Relaxed structures: La2Y2In2O

In La2Y2In2O, every Y atom was replaced by Ga, Lu or Bi. Each began in the structure of La2Y2In2O, and the atoms and the lattice relaxed within its symmetry.

La2Y2In2O (I4/mmm), relaxed in r2SCAN (our DFT code):
{"group": "I4/mmm", "cell": {"a": 4.74, "c": 17.13}, "sites": [["In", "4e", 0, 0, 0.3689], ["La", "4e", 0, 0, 0.1689], ["O", "2a", 0, 0, 0], ["Y", "4c", 0, 0.5, 0]]}

La2Y2In2O (I4/mmm), relaxed in optB86b-vdW (VASP):
{"group": "I4/mmm", "cell": {"a": 4.713, "c": 16.86}, "sites": [["In", "4e", 0, 0, 0.3687], ["La", "4e", 0, 0, 0.1696], ["O", "2a", 0, 0, 0], ["Y", "4c", 0, 0.5, 0]]}

La2Y2In2O (I4/mmm), relaxed in HISS (our DFT code):
{"group": "I4/mmm", "cell": {"a": 4.729, "c": 17.216}, "sites": [["In", "4e", 0, 0, 0.3689], ["La", "4e", 0, 0, 0.1681], ["O", "2a", 0, 0, 0], ["Y", "4c", 0, 0.5, 0]]}

La2Ga2In2O (I4/mmm), unstable to distortion according to a learned potential, relaxed in r2SCAN (our DFT code):
{"group": "I4/mmm", "cell": {"a": 4.737, "c": 15.391}, "sites": [["Ga", "4c", 0, 0.5, 0], ["In", "4e", 0, 0, 0.3831], ["La", "4e", 0, 0, 0.1497], ["O", "2a", 0, 0, 0]]}

La2Lu2In2O (I4/mmm), relaxed in PBEsol (our DFT code):
{"group": "I4/mmm", "cell": {"a": 4.62, "c": 16.653}, "sites": [["In", "4e", 0, 0, 0.3718], ["La", "4e", 0, 0, 0.1677], ["Lu", "4c", 0, 0.5, 0], ["O", "2a", 0, 0, 0]]}

La2Lu2In2O (I4/mmm), relaxed in HSE06 (our DFT code):
{"group": "I4/mmm", "cell": {"a": 4.679, "c": 17.062}, "sites": [["In", "4e", 0, 0, 0.371], ["La", "4e", 0, 0, 0.1661], ["Lu", "4c", 0, 0.5, 0], ["O", "2a", 0, 0, 0]]}

La2Bi2In2O (I4/mmm), relaxed in PBEsol (our DFT code):
{"group": "I4/mmm", "cell": {"a": 5.023, "c": 15.71}, "sites": [["Bi", "4c", 0, 0.5, 0], ["In", "4e", 0, 0, 0.3588], ["La", "4e", 0, 0, 0.1513], ["O", "2a", 0, 0, 0]]}

La2Bi2In2O (I4/mmm), relaxed in optB86b-vdW (VASP):
{"group": "I4/mmm", "cell": {"a": 5.059, "c": 15.829}, "sites": [["Bi", "4c", 0, 0.5, 0], ["In", "4e", 0, 0, 0.3576], ["La", "4e", 0, 0, 0.151], ["O", "2a", 0, 0, 0]]}

La2Bi2In2O (I4/mmm), relaxed in HSE06 (our DFT code):
{"group": "I4/mmm", "cell": {"a": 5.121, "c": 15.76}, "sites": [["Bi", "4c", 0, 0.5, 0], ["In", "4e", 0, 0, 0.3606], ["La", "4e", 0, 0, 0.1489], ["O", "2a", 0, 0, 0]]}

La2Bi2In2O (I4/mmm), relaxed in HISS (our DFT code):
{"group": "I4/mmm", "cell": {"a": 5.116, "c": 15.735}, "sites": [["Bi", "4c", 0, 0.5, 0], ["In", "4e", 0, 0, 0.3615], ["La", "4e", 0, 0, 0.1491], ["O", "2a", 0, 0, 0]]}
